Relaxed structures from a DFT study of these cases:
- MoF6 adsorbed on a full inhibitor layer of acetic acid (bound by AcOH + NH2* → C2H3O2* + NH3; 4.3 per nm²) on amorphous Si3N4 with 4.3 NH2 and 4.3 NH per nm²
- the reaction MoF6 → MoF5* + F* at a full inhibitor layer of acetic acid (bound by AcOH + NH2* → C2H3O2* + NH3; 4.3 per nm²) on amorphous Si3N4 with 4.3 NH2 and 4.3 NH per nm²
- the reaction N-H* + MoF6 → N-MoF5* + HF at a full inhibitor layer of acetic acid (bound by AcOH + NH2* → C2H3O2* + NH3; 4.3 per nm²) on amorphous Si3N4 with 4.3 NH2 and 4.3 NH per nm²
- the reaction [C2H3O2]* + MoF6 → F* + [C2H3O2]MoF5 at a full inhibitor layer of acetic acid (bound by AcOH + NH2* → C2H3O2* + NH3; 4.3 per nm²) on amorphous Si3N4 with 4.3 NH2 and 4.3 NH per nm²
- MoF6 adsorbed on a full inhibitor layer of acetic acid (bound by AcOH + NH2* → C2H3O2* + NH3; 4.3 per nm²), less one molecule per cell, on amorphous Si3N4 with 4.3 NH2 and 4.3 NH per nm²
- the reaction MoF6 → MoF5* + F* at a full inhibitor layer of acetic acid (bound by AcOH + NH2* → C2H3O2* + NH3; 4.3 per nm²), less one molecule per cell, on amorphous Si3N4 with 4.3 NH2 and 4.3 NH per nm²
- the reaction N-H* + MoF6 → N-MoF5* + HF at a full inhibitor layer of acetic acid (bound by AcOH + NH2* → C2H3O2* + NH3; 4.3 per nm²), less one molecule per cell, on amorphous Si3N4 with 4.3 NH2 and 4.3 NH per nm²
- the reaction [C2H3O2]* + MoF6 → F* + [C2H3O2]MoF5 at a full inhibitor layer of acetic acid (bound by AcOH + NH2* → C2H3O2* + NH3; 4.3 per nm²), less one molecule per cell, on amorphous Si3N4 with 4.3 NH2 and 4.3 NH per nm²

They can include metastable forms and reference structures, such as a clean host or a free molecule. Learned potentials proposed many of the starting structures, and made any amorphous part.

A slab (C8F6H32MoN42O8Si31), relaxed in r2SCAN+rVV10 with the first 39 atoms held:
128
Lattice="10.7284 0 0 0.5929 10.8538 0 0 0 25" pbc="T T F"
H 2.188 4.547 6
H 5.754 2.33 6.18
H 10.494 4.261 6.169
H 3.997 7.335 6.398
H 6.981 8.052 6.418
H 3.483 2.948 6.589
H 6.258 10.457 6.727
H 5.228 4.859 6.786
Si 1.007 4.577 6.898
H 1.956 8.568 7.009
H 10.335 1.802 7.179
N 3.734 6.919 7.282
Si 5.192 1.868 7.478
N 3.711 2.662 7.536
N 8.811 6.255 7.483
H 2.967 10.382 7.474
N 5.474 0.144 7.553
H 8.732 0.884 7.606
H 11.187 8.916 7.608
N 0.959 6.191 7.706
Si 7.428 7.49 7.714
N 8.138 0.096 7.828
Si 4.791 5.75 7.882
Si 2.231 7.385 7.867
N 10.335 8.554 8.019
N 1.193 3.546 8.275
Si 10.277 6.88 8.401
N 3.258 10.443 8.433
Si 10.619 2.415 8.501
N 6.178 6.616 8.522
Si 6.697 0.455 8.707
N 6.376 2.136 8.839
Si 2.889 3.427 8.774
Si 9.291 9.658 8.783
Si 8.696 4.95 8.914
N 7.897 8.588 8.904
N 9.094 3.269 8.985
N 3.942 4.813 9.137
N 2.371 7.853 9.543
Si 2.255 0.793 9.62
N 0.536 1.14 9.572
Si 3.482 9.262 9.634
Si 7.489 3.036 9.844
N 9.801 5.961 9.791
N 7.27 4.746 9.88
N 3.088 2.254 9.984
N 4.974 8.639 10.025
Si 6.633 8.919 10.03
Si 6.416 6.197 10.211
N 7.108 10.529 10.333
N 9.653 10.509 10.317
Si 3.939 5.08 10.83
N 3.39 10.549 10.822
Si 10.51 0.292 10.92
Si 1.978 7.052 11.09
N 7.028 7.589 11.085
N 5.005 6.289 11.233
N 2.303 5.333 11.262
N 7.755 2.495 11.475
Si 10.038 5.734 11.453
Si 8.42 10.31 11.504
Si 3.676 2.448 11.6
N 4.678 3.783 11.616
Si 4.711 7.937 11.642
N 0.394 7.049 11.738
N 0.922 9.709 11.698
N 10.53 4.118 11.853
N 3.024 7.991 12.139
N 4.74 1.248 12.172
N 10.489 1.385 12.285
Si 9.394 2.766 12.349
Si 1.458 4.234 12.334
N 8.952 8.829 12.342
Si 4.367 10.709 12.274
Si 10.614 8.541 12.398
Si 6.443 1.723 12.517
N 2.229 2.698 12.532
N 8.719 6.003 12.503
Si 7.921 7.478 12.508
H 4.916 4.086 12.559
N 5.24 9.275 12.621
Si 2.158 9.361 12.832
N 7.33 0.327 12.855
Si 1.289 1.413 13.203
N 2.91 10.834 13.325
H 8.698 5.469 13.367
H 5.707 9.202 13.514
O 6.193 2.731 13.835
H 8.062 10.816 13.783
O 1.469 4.897 13.906
O 6.973 7.561 13.881
N 0.912 8.587 13.92
N 8.942 2.992 13.96
O 3.697 5.198 14.022
H 1.185 7.646 14.2
H 8.189 3.586 14.263
C 2.616 5.149 14.569
F 10.097 10.449 14.553
O 0.775 1.834 14.737
H 9.594 2.751 14.689
C 5.859 2.163 15.031
O 7.485 5.697 15.047
C 6.894 6.744 14.961
F 9.448 8.16 15.133
O 5.754 0.968 15.162
O 2.834 2.214 15.554
H 5.042 7.601 15.559
C 1.644 2.162 15.73
H 5.12 4.022 15.73
Mo 10.731 9.307 15.887
C 2.443 5.355 16.04
C 5.997 7.319 16.006
F 1.683 10.081 15.964
C 5.7 3.18 16.107
H 1.4 5.403 16.338
H 2.953 6.268 16.34
F 1.043 7.809 16.318
H 6.687 3.568 16.371
H 6.454 8.229 16.401
H 2.937 4.518 16.537
F 9.73 0.004 16.838
H 5.849 6.602 16.809
H 10.888 3.203 16.851
C 0.938 2.455 17.013
H 5.227 2.724 16.97
H 0.442 1.55 17.359
F 9.874 8.674 17.406
H 1.647 2.804 17.758

A slab (C8F6H32MoN42O8Si31), relaxed in r2SCAN+rVV10 with the first 39 atoms held:
128
Lattice="10.7284 0 0 0.5929 10.8538 0 0 0 25" pbc="T T F"
H 2.188 4.547 6
H 5.754 2.33 6.18
H 10.494 4.261 6.169
H 3.997 7.335 6.398
H 6.981 8.052 6.418
H 3.483 2.948 6.589
H 6.258 10.457 6.727
H 5.228 4.859 6.786
Si 1.007 4.577 6.898
H 1.956 8.568 7.009
H 10.335 1.802 7.179
N 3.734 6.919 7.282
Si 5.192 1.868 7.478
N 3.711 2.662 7.536
N 8.811 6.255 7.483
H 2.967 10.382 7.474
N 5.474 0.144 7.553
H 8.732 0.884 7.606
H 11.187 8.916 7.608
N 0.959 6.191 7.706
Si 7.428 7.49 7.714
N 8.138 0.096 7.828
Si 4.791 5.75 7.882
Si 2.231 7.385 7.867
N 10.335 8.554 8.019
N 1.193 3.546 8.275
Si 10.277 6.88 8.401
N 3.258 10.443 8.433
Si 10.619 2.415 8.501
N 6.178 6.616 8.522
Si 6.697 0.455 8.707
N 6.376 2.136 8.839
Si 2.889 3.427 8.774
Si 9.291 9.658 8.783
Si 8.696 4.95 8.914
N 7.897 8.588 8.904
N 9.094 3.269 8.985
N 3.942 4.813 9.137
N 2.371 7.853 9.543
Si 2.256 0.792 9.619
N 0.535 1.137 9.567
Si 3.484 9.262 9.635
Si 7.487 3.036 9.845
N 9.799 5.96 9.789
N 7.271 4.746 9.881
N 3.087 2.254 9.984
N 4.976 8.639 10.027
Si 6.635 8.92 10.033
Si 6.418 6.2 10.213
N 7.111 10.53 10.336
N 9.653 10.504 10.319
Si 3.942 5.08 10.831
N 3.39 10.548 10.823
Si 10.51 0.293 10.916
Si 1.982 7.05 11.086
N 7.033 7.592 11.088
N 5.007 6.29 11.235
N 2.308 5.332 11.264
Si 10.037 5.731 11.449
N 7.752 2.49 11.474
Si 8.423 10.309 11.509
Si 3.677 2.448 11.599
N 4.679 3.783 11.616
Si 4.71 7.939 11.644
N 0.395 7.046 11.722
N 0.924 9.711 11.695
N 10.533 4.117 11.844
N 3.023 7.991 12.139
N 4.739 1.246 12.171
N 10.488 1.391 12.272
Si 9.392 2.77 12.34
Si 1.459 4.234 12.332
Si 4.364 10.709 12.277
Si 10.618 8.535 12.379
N 8.959 8.831 12.355
Si 6.441 1.717 12.517
N 2.231 2.699 12.534
N 8.721 6.004 12.501
Si 7.925 7.479 12.512
H 4.923 4.082 12.559
N 5.234 9.276 12.626
Si 2.156 9.361 12.835
N 7.331 0.322 12.863
Si 1.284 1.417 13.2
N 2.904 10.838 13.326
H 8.692 5.458 13.356
H 5.723 9.211 13.508
O 6.195 2.727 13.833
H 8.079 10.825 13.795
N 8.932 3.013 13.947
O 1.447 4.892 13.902
O 6.988 7.58 13.886
N 0.911 8.564 13.906
O 3.674 5.182 14.062
H 8.143 3.573 14.224
H 1.173 7.617 14.172
F 10.274 10.554 14.529
C 2.584 5.125 14.592
O 0.759 1.859 14.722
H 9.63 2.911 14.666
C 5.825 2.157 15.02
O 7.439 5.697 15.047
C 6.919 6.783 14.984
O 5.688 0.965 15.137
F 9.584 7.847 15.121
O 2.788 2.178 15.633
H 5.076 4.006 15.732
H 5.155 7.737 15.692
C 1.594 2.099 15.763
Mo 10.644 9.245 15.804
F 1.527 10.182 15.861
C 5.671 3.171 16.1
C 2.381 5.303 16.063
C 6.134 7.437 16.071
H 6.655 3.575 16.348
H 1.333 5.302 16.343
F 0.914 7.749 16.328
F 8.918 9.781 16.277
H 2.841 6.236 16.382
H 6.653 8.349 16.377
H 2.905 4.485 16.56
H 10.733 2.937 16.925
H 6.024 6.764 16.915
C 0.846 2.254 17.049
H 5.216 2.709 16.969
H 0.439 1.283 17.337
F 10.799 9.568 17.625
H 1.512 2.61 17.829

A slab (C8H32N42O8Si31), relaxed in r2SCAN+rVV10 with the first 39 atoms held:
121
Lattice="10.7284 0 0 0.5929 10.8538 0 0 0 25" pbc="T T F"
H 2.188 4.547 6
H 5.754 2.33 6.18
H 10.494 4.261 6.169
H 3.997 7.335 6.398
H 6.981 8.052 6.418
H 3.483 2.948 6.589
H 6.258 10.457 6.727
H 5.228 4.859 6.786
Si 1.007 4.577 6.898
H 1.956 8.568 7.009
H 10.335 1.802 7.179
N 3.734 6.919 7.282
Si 5.192 1.868 7.478
N 3.711 2.662 7.536
N 8.811 6.255 7.483
H 2.967 10.382 7.474
N 5.474 0.144 7.553
H 8.732 0.884 7.606
H 11.187 8.916 7.608
N 0.959 6.191 7.706
Si 7.428 7.49 7.714
N 8.138 0.096 7.828
Si 4.791 5.75 7.882
Si 2.231 7.385 7.867
N 10.335 8.554 8.019
N 1.193 3.546 8.275
Si 10.277 6.88 8.401
N 3.258 10.443 8.433
Si 10.619 2.415 8.501
N 6.178 6.616 8.522
Si 6.697 0.455 8.707
N 6.376 2.136 8.839
Si 2.889 3.427 8.774
Si 9.291 9.658 8.783
Si 8.696 4.95 8.914
N 7.897 8.588 8.904
N 9.094 3.269 8.985
N 3.942 4.813 9.137
N 2.371 7.853 9.543
Si 2.259 0.795 9.617
N 0.539 1.142 9.568
Si 3.481 9.262 9.636
Si 7.49 3.034 9.837
N 9.797 5.961 9.787
N 7.27 4.742 9.882
N 3.086 2.261 9.989
N 4.978 8.638 10.027
Si 6.637 8.917 10.035
Si 6.419 6.197 10.212
N 7.105 10.528 10.339
N 9.644 10.52 10.315
Si 3.933 5.09 10.829
N 3.409 10.558 10.813
Si 10.518 0.273 10.907
Si 1.964 7.07 11.103
N 7.051 7.581 11.077
N 5.011 6.291 11.24
N 2.301 5.341 11.271
Si 10.038 5.74 11.446
N 7.753 2.481 11.468
Si 8.424 10.317 11.51
Si 3.671 2.45 11.607
N 4.661 3.795 11.63
Si 4.695 7.941 11.638
N 0.953 9.687 11.624
N 11.108 7.052 11.745
N 10.52 4.102 11.809
N 3.028 7.996 12.146
N 4.743 1.254 12.181
N 10.485 1.367 12.281
Si 9.397 2.76 12.324
Si 1.44 4.224 12.303
Si 4.371 10.706 12.263
Si 10.638 8.564 12.43
N 8.958 8.846 12.369
Si 6.444 1.723 12.505
N 2.221 2.699 12.542
N 8.717 5.998 12.505
Si 7.941 7.486 12.496
H 4.91 4.096 12.569
N 5.264 9.277 12.608
Si 2.131 9.364 12.85
N 7.364 0.354 12.874
Si 1.287 1.396 13.191
N 2.928 10.839 13.32
H 8.738 5.472 13.372
H 5.628 9.172 13.544
O 6.2 2.761 13.815
H 7.937 10.746 13.769
N 8.944 3.047 13.932
O 1.344 4.899 13.871
O 7.006 7.569 13.893
N 0.861 8.781 13.879
O 3.546 5.27 14.135
H 8.123 3.568 14.188
H 9.651 3.033 14.648
C 2.413 5.295 14.565
H 0.967 8.071 14.589
O 0.748 1.787 14.731
C 5.826 2.235 15.011
C 6.931 6.769 14.977
O 5.708 1.045 15.182
O 7.699 5.862 15.198
H 4.862 7.038 15.276
O 2.696 2.423 15.67
H 4.929 4.038 15.656
C 1.515 2.202 15.759
C 5.783 7.159 15.851
C 5.626 3.293 16.043
C 2.072 5.765 15.951
H 1.002 5.912 16.084
H 5.873 8.209 16.133
H 6.575 3.801 16.224
H 2.616 6.683 16.171
H 2.421 5.002 16.651
H 5.748 6.528 16.735
H 10.715 3.195 16.858
C 0.699 2.38 17.005
H 5.24 2.848 16.954
H 0.116 1.48 17.201
H 1.345 2.61 17.847

A slab (C8H32N42O8Si31), relaxed in r2SCAN+rVV10 with the first 39 atoms held:
121
Lattice="10.7284 0 0 0.5929 10.8538 0 0 0 25" pbc="T T F"
H 2.188 4.547 6
H 5.754 2.33 6.18
H 10.494 4.261 6.169
H 3.997 7.335 6.398
H 6.981 8.052 6.418
H 3.483 2.948 6.589
H 6.258 10.457 6.727
H 5.228 4.859 6.786
Si 1.007 4.577 6.898
H 1.956 8.568 7.009
H 10.335 1.802 7.179
N 3.734 6.919 7.282
Si 5.192 1.868 7.478
N 3.711 2.662 7.536
N 8.811 6.255 7.483
H 2.967 10.382 7.474
N 5.474 0.144 7.553
H 8.732 0.884 7.606
H 11.187 8.916 7.608
N 0.959 6.191 7.706
Si 7.428 7.49 7.714
N 8.138 0.096 7.828
Si 4.791 5.75 7.882
Si 2.231 7.385 7.867
N 10.335 8.554 8.019
N 1.193 3.546 8.275
Si 10.277 6.88 8.401
N 3.258 10.443 8.433
Si 10.619 2.415 8.501
N 6.178 6.616 8.522
Si 6.697 0.455 8.707
N 6.376 2.136 8.839
Si 2.889 3.427 8.774
Si 9.291 9.658 8.783
Si 8.696 4.95 8.914
N 7.897 8.588 8.904
N 9.094 3.269 8.985
N 3.942 4.813 9.137
N 2.371 7.853 9.543
Si 2.263 0.797 9.617
N 0.541 1.143 9.568
Si 3.484 9.262 9.635
Si 7.494 3.032 9.834
N 9.793 5.964 9.788
N 7.27 4.74 9.883
N 3.084 2.266 9.997
N 4.98 8.638 10.031
Si 6.641 8.913 10.038
Si 6.418 6.193 10.211
N 7.105 10.527 10.341
N 9.646 10.523 10.316
Si 3.928 5.091 10.83
N 3.418 10.561 10.809
Si 10.523 0.272 10.905
Si 1.96 7.07 11.103
N 7.059 7.572 11.075
N 5.008 6.291 11.237
N 2.294 5.339 11.269
Si 10.033 5.746 11.446
N 7.765 2.471 11.456
Si 8.425 10.333 11.512
Si 3.664 2.454 11.619
N 4.653 3.799 11.639
Si 4.69 7.939 11.638
N 0.958 9.685 11.618
N 11.104 7.058 11.744
N 10.511 4.11 11.812
N 3.026 7.994 12.148
N 4.746 1.26 12.192
N 10.49 1.358 12.286
Si 9.422 2.761 12.327
Si 1.433 4.23 12.317
Si 4.378 10.705 12.26
Si 10.633 8.572 12.428
N 8.95 8.858 12.373
Si 6.452 1.741 12.5
N 8.716 6 12.517
Si 7.938 7.491 12.499
N 2.214 2.702 12.56
H 4.893 4.108 12.578
N 5.275 9.274 12.606
Si 2.131 9.362 12.849
N 7.386 0.382 12.889
Si 1.292 1.387 13.209
N 2.94 10.829 13.316
H 8.827 5.57 13.43
H 5.568 9.149 13.565
H 7.832 10.705 13.735
O 6.232 2.786 13.808
O 1.339 4.935 13.864
O 7.002 7.562 13.899
N 0.855 8.792 13.877
N 9.074 3.064 13.972
O 3.54 5.3 14.127
H 8.283 3.65 14.197
H 9.066 2.241 14.558
C 2.403 5.35 14.551
H 0.951 8.1 14.604
O 0.747 1.71 14.75
C 5.839 2.276 15.005
C 6.991 6.78 14.998
O 5.733 1.086 15.193
O 7.82 5.929 15.225
H 4.926 6.723 15.36
H 4.867 4.045 15.626
C 1.41 2.324 15.746
O 2.584 2.602 15.699
C 2.057 5.879 15.912
C 5.821 7.089 15.874
C 5.609 3.347 16.016
H 0.984 6 16.044
H 5.719 8.165 16.015
H 2.576 6.823 16.082
H 6.535 3.908 16.166
H 10.488 3.376 16.53
H 2.43 5.16 16.646
H 5.922 6.584 16.831
C 0.491 2.645 16.884
H 5.261 2.908 16.946
H 10.665 1.754 17.183
H 1.05 3.044 17.726

A slab (C8F6H32MoN42O8Si31), relaxed in r2SCAN+rVV10 with the first 39 atoms held:
128
Lattice="10.7284 0 0 0.5929 10.8538 0 0 0 25" pbc="T T F"
H 2.188 4.547 6
H 5.754 2.33 6.18
H 10.494 4.261 6.169
H 3.997 7.335 6.398
H 6.981 8.052 6.418
H 3.483 2.948 6.589
H 6.258 10.457 6.727
H 5.228 4.859 6.786
Si 1.007 4.577 6.898
H 1.956 8.568 7.009
H 10.335 1.802 7.179
N 3.734 6.919 7.282
Si 5.192 1.868 7.478
N 3.711 2.662 7.536
N 8.811 6.255 7.483
H 2.967 10.382 7.474
N 5.474 0.144 7.553
H 8.732 0.884 7.606
H 11.187 8.916 7.608
N 0.959 6.191 7.706
Si 7.428 7.49 7.714
N 8.138 0.096 7.828
Si 4.791 5.75 7.882
Si 2.231 7.385 7.867
N 10.335 8.554 8.019
N 1.193 3.546 8.275
Si 10.277 6.88 8.401
N 3.258 10.443 8.433
Si 10.619 2.415 8.501
N 6.178 6.616 8.522
Si 6.697 0.455 8.707
N 6.376 2.136 8.839
Si 2.889 3.427 8.774
Si 9.291 9.658 8.783
Si 8.696 4.95 8.914
N 7.897 8.588 8.904
N 9.094 3.269 8.985
N 3.942 4.813 9.137
N 2.371 7.853 9.543
Si 2.268 0.795 9.619
N 0.55 1.151 9.562
Si 3.486 9.261 9.635
Si 7.487 3.033 9.846
N 9.8 5.967 9.791
N 7.271 4.744 9.884
N 3.097 2.257 9.984
N 4.978 8.641 10.036
Si 6.638 8.916 10.04
Si 6.417 6.198 10.219
N 7.105 10.529 10.332
N 9.645 10.549 10.3
Si 3.938 5.075 10.832
N 3.41 10.552 10.821
Si 10.513 0.306 10.888
Si 1.983 7.041 11.09
N 7.022 7.588 11.102
N 5 6.286 11.238
N 2.3 5.319 11.268
N 7.748 2.475 11.476
Si 10.031 5.729 11.453
Si 8.424 10.337 11.493
Si 3.684 2.438 11.602
N 4.673 3.782 11.624
Si 4.713 7.937 11.65
N 0.961 9.693 11.572
N 0.401 7.041 11.746
N 10.52 4.095 11.808
N 3.021 7.983 12.133
N 4.751 1.242 12.174
N 10.479 1.364 12.278
Si 9.384 2.76 12.338
Si 1.437 4.201 12.302
Si 10.624 8.566 12.304
N 8.973 8.841 12.274
Si 4.387 10.699 12.277
Si 6.45 1.706 12.534
N 2.228 2.68 12.528
N 8.714 6.008 12.493
Si 7.937 7.498 12.519
H 4.957 4.077 12.555
N 5.261 9.266 12.635
Si 2.165 9.373 12.767
N 7.381 0.339 12.878
Si 1.28 1.398 13.198
H 8.662 5.43 13.327
N 2.909 10.827 13.315
H 5.454 9.099 13.618
O 6.188 2.725 13.842
N 0.841 8.795 13.841
H 7.956 10.702 13.762
N 8.931 3.088 13.928
O 1.353 4.8 13.906
O 3.52 5.277 14.05
O 7.189 7.7 13.98
H 8.066 3.528 14.195
C 2.423 5.149 14.594
H 4.218 6.523 14.554
O 0.709 1.827 14.701
H 9.605 3.015 14.671
F 4.539 7.392 14.834
O 7.208 5.658 14.923
C 5.783 2.147 15.017
C 7.127 6.856 15.048
O 5.646 0.953 15.114
F 10.175 7.042 15.183
F 9.289 9.487 15.221
Mo 10.942 8.712 15.59
O 2.694 2.149 15.697
H 4.981 3.973 15.734
C 1.492 2.11 15.77
C 5.591 3.148 16.101
C 2.229 5.333 16.056
F 1.869 8.144 16.185
H 6.544 8.555 16.219
F 0.737 10.399 16.151
H 1.192 5.537 16.308
C 6.996 7.575 16.346
H 6.56 3.578 16.363
H 2.879 6.125 16.418
H 2.545 4.398 16.527
H 10.804 3.3 16.812
H 8 7.706 16.758
C 0.677 2.405 16.989
H 5.131 2.67 16.959
H 6.417 6.966 17.036
H 10.721 1.581 17.18
F 10.33 8.304 17.337
H 1.328 2.567 17.843

A slab (C8F5H31MoN42O8Si31), relaxed in r2SCAN+rVV10 with the first 39 atoms held:
126
Lattice="10.7284 0 0 0.5929 10.8538 0 0 0 25" pbc="T T F"
H 2.188 4.547 6
H 5.754 2.33 6.18
H 10.494 4.261 6.169
H 3.997 7.335 6.398
H 6.981 8.052 6.418
H 3.483 2.948 6.589
H 6.258 10.457 6.727
H 5.228 4.859 6.786
Si 1.007 4.577 6.898
H 1.956 8.568 7.009
H 10.335 1.802 7.179
N 3.734 6.919 7.282
Si 5.192 1.868 7.478
N 3.711 2.662 7.536
N 8.811 6.255 7.483
H 2.967 10.382 7.474
N 5.474 0.144 7.553
H 8.732 0.884 7.606
H 11.187 8.916 7.608
N 0.959 6.191 7.706
Si 7.428 7.49 7.714
N 8.138 0.096 7.828
Si 4.791 5.75 7.882
Si 2.231 7.385 7.867
N 10.335 8.554 8.019
N 1.193 3.546 8.275
Si 10.277 6.88 8.401
N 3.258 10.443 8.433
Si 10.619 2.415 8.501
N 6.178 6.616 8.522
Si 6.697 0.455 8.707
N 6.376 2.136 8.839
Si 2.889 3.427 8.774
Si 9.291 9.658 8.783
Si 8.696 4.95 8.914
N 7.897 8.588 8.904
N 9.094 3.269 8.985
N 3.942 4.813 9.137
N 2.371 7.853 9.543
Si 2.264 0.794 9.619
N 0.543 1.148 9.563
Si 3.485 9.26 9.632
Si 7.488 3.034 9.847
N 9.8 5.964 9.795
N 7.27 4.743 9.881
N 3.094 2.255 9.984
N 4.976 8.635 10.025
Si 6.634 8.915 10.033
Si 6.416 6.194 10.213
N 7.098 10.529 10.332
N 9.637 10.537 10.31
Si 3.936 5.077 10.833
N 3.408 10.549 10.819
Si 10.506 0.306 10.892
Si 1.98 7.044 11.093
N 7.032 7.584 11.083
N 5.004 6.286 11.234
N 2.3 5.327 11.267
N 7.754 2.484 11.478
Si 10.036 5.729 11.459
Si 8.409 10.336 11.501
Si 3.677 2.443 11.605
N 4.67 3.785 11.626
Si 4.711 7.935 11.64
N 0.952 9.692 11.571
N 0.394 7.052 11.744
N 10.53 4.108 11.845
N 3.024 7.988 12.135
N 4.749 1.248 12.179
N 10.479 1.364 12.283
Si 1.456 4.222 12.341
Si 10.61 8.572 12.313
N 8.95 8.846 12.319
Si 4.381 10.707 12.274
Si 9.392 2.762 12.351
Si 6.448 1.728 12.535
N 2.225 2.681 12.531
N 8.714 6.004 12.503
Si 7.926 7.485 12.506
H 4.905 4.09 12.57
N 5.253 9.272 12.617
Si 2.159 9.375 12.763
N 7.36 0.344 12.877
Si 1.284 1.398 13.201
N 2.908 10.825 13.31
H 8.739 5.509 13.39
H 5.652 9.173 13.541
O 6.19 2.75 13.839
N 0.839 8.796 13.832
H 7.972 10.744 13.778
O 1.443 4.843 13.913
O 7.013 7.601 13.894
N 8.934 3.008 13.957
O 3.654 5.207 14.073
H 8.174 3.61 14.229
C 2.565 5.121 14.604
O 0.736 1.793 14.724
H 9.63 2.895 14.677
C 5.823 2.176 15.025
C 6.864 6.759 14.954
O 5.704 0.981 15.137
O 7.462 5.717 15.055
F 10.468 6.811 15.173
H 4.907 7.404 15.443
F 9.293 9.014 15.427
O 2.757 2.114 15.648
Mo 11.082 8.521 15.602
H 5.026 4.004 15.734
C 1.56 2.067 15.77
C 5.879 7.301 15.933
F 2.191 8.262 15.874
C 5.643 3.185 16.103
C 2.355 5.277 16.076
F 0.572 10.256 16.232
H 1.304 5.354 16.339
H 6.192 8.297 16.255
H 6.617 3.614 16.351
H 2.893 6.153 16.429
H 2.793 4.4 16.556
H 5.793 6.635 16.786
H 10.822 3.144 16.87
C 0.792 2.318 17.026
H 5.197 2.713 16.973
H 0.203 1.434 17.267
F 10.985 7.905 17.377
H 1.471 2.556 17.839

A slab (C8H32N42O8Si31), relaxed in r2SCAN+rVV10 with the first 39 atoms held:
121
Lattice="10.7284 0 0 0.5929 10.8538 0 0 0 25" pbc="T T F"
H 2.188 4.547 6
H 5.754 2.33 6.18
H 10.494 4.261 6.169
H 3.997 7.335 6.398
H 6.981 8.052 6.418
H 3.483 2.948 6.589
H 6.258 10.457 6.727
H 5.228 4.859 6.786
Si 1.007 4.577 6.898
H 1.956 8.568 7.009
H 10.335 1.802 7.179
N 3.734 6.919 7.282
Si 5.192 1.868 7.478
N 3.711 2.662 7.536
N 8.811 6.255 7.483
H 2.967 10.382 7.474
N 5.474 0.144 7.553
H 8.732 0.884 7.606
H 11.187 8.916 7.608
N 0.959 6.191 7.706
Si 7.428 7.49 7.714
N 8.138 0.096 7.828
Si 4.791 5.75 7.882
Si 2.231 7.385 7.867
N 10.335 8.554 8.019
N 1.193 3.546 8.275
Si 10.277 6.88 8.401
N 3.258 10.443 8.433
Si 10.619 2.415 8.501
N 6.178 6.616 8.522
Si 6.697 0.455 8.707
N 6.376 2.136 8.839
Si 2.889 3.427 8.774
Si 9.291 9.658 8.783
Si 8.696 4.95 8.914
N 7.897 8.588 8.904
N 9.094 3.269 8.985
N 3.942 4.813 9.137
N 2.371 7.853 9.543
Si 2.263 0.797 9.617
N 0.541 1.143 9.568
Si 3.484 9.262 9.636
Si 7.494 3.032 9.834
N 9.794 5.964 9.788
N 7.271 4.74 9.883
N 3.083 2.266 9.997
N 4.981 8.638 10.031
Si 6.641 8.913 10.039
Si 6.418 6.193 10.211
N 7.106 10.527 10.341
N 9.646 10.523 10.316
Si 3.928 5.091 10.83
N 3.418 10.561 10.81
Si 10.524 0.272 10.905
Si 1.961 7.07 11.104
N 7.059 7.572 11.074
N 5.008 6.291 11.237
N 2.295 5.34 11.271
Si 10.033 5.747 11.446
N 7.766 2.469 11.454
Si 8.426 10.335 11.511
Si 3.665 2.454 11.619
N 4.654 3.798 11.638
Si 4.69 7.939 11.638
N 0.959 9.686 11.619
N 11.104 7.058 11.744
N 10.512 4.113 11.817
N 3.026 7.994 12.149
N 4.746 1.26 12.191
N 10.49 1.358 12.285
Si 9.425 2.761 12.327
Si 1.435 4.231 12.321
Si 4.378 10.706 12.26
Si 10.633 8.573 12.428
N 8.95 8.859 12.372
Si 6.452 1.741 12.498
N 8.716 6.002 12.516
Si 7.938 7.493 12.498
N 2.215 2.703 12.564
H 4.898 4.108 12.576
N 5.276 9.274 12.606
N 7.388 0.384 12.89
Si 2.132 9.363 12.85
Si 1.292 1.387 13.213
N 2.941 10.829 13.317
H 8.836 5.584 13.434
H 5.565 9.149 13.567
H 7.824 10.701 13.73
O 6.235 2.785 13.808
O 1.342 4.937 13.867
O 7.003 7.563 13.898
N 0.855 8.793 13.877
N 9.079 3.061 13.975
O 3.543 5.296 14.135
H 8.319 3.689 14.198
H 8.997 2.224 14.535
C 2.406 5.347 14.557
H 0.948 8.099 14.603
O 0.744 1.703 14.752
C 5.841 2.272 15.003
C 7.001 6.785 15.001
O 5.726 1.082 15.186
O 7.836 5.939 15.227
H 4.938 6.714 15.373
H 4.85 4.023 15.642
O 2.546 2.624 15.74
C 1.376 2.33 15.759
C 2.06 5.872 15.92
C 5.833 7.089 15.881
C 5.613 3.339 16.019
H 5.723 8.166 16.015
H 0.986 5.984 16.055
H 2.571 6.821 16.089
H 6.531 3.916 16.153
H 10.424 3.361 16.501
H 2.44 5.155 16.651
H 5.944 6.591 16.84
C 0.425 2.638 16.875
H 5.288 2.894 16.954
H 10.601 1.741 17.156
H 0.957 3.043 17.731
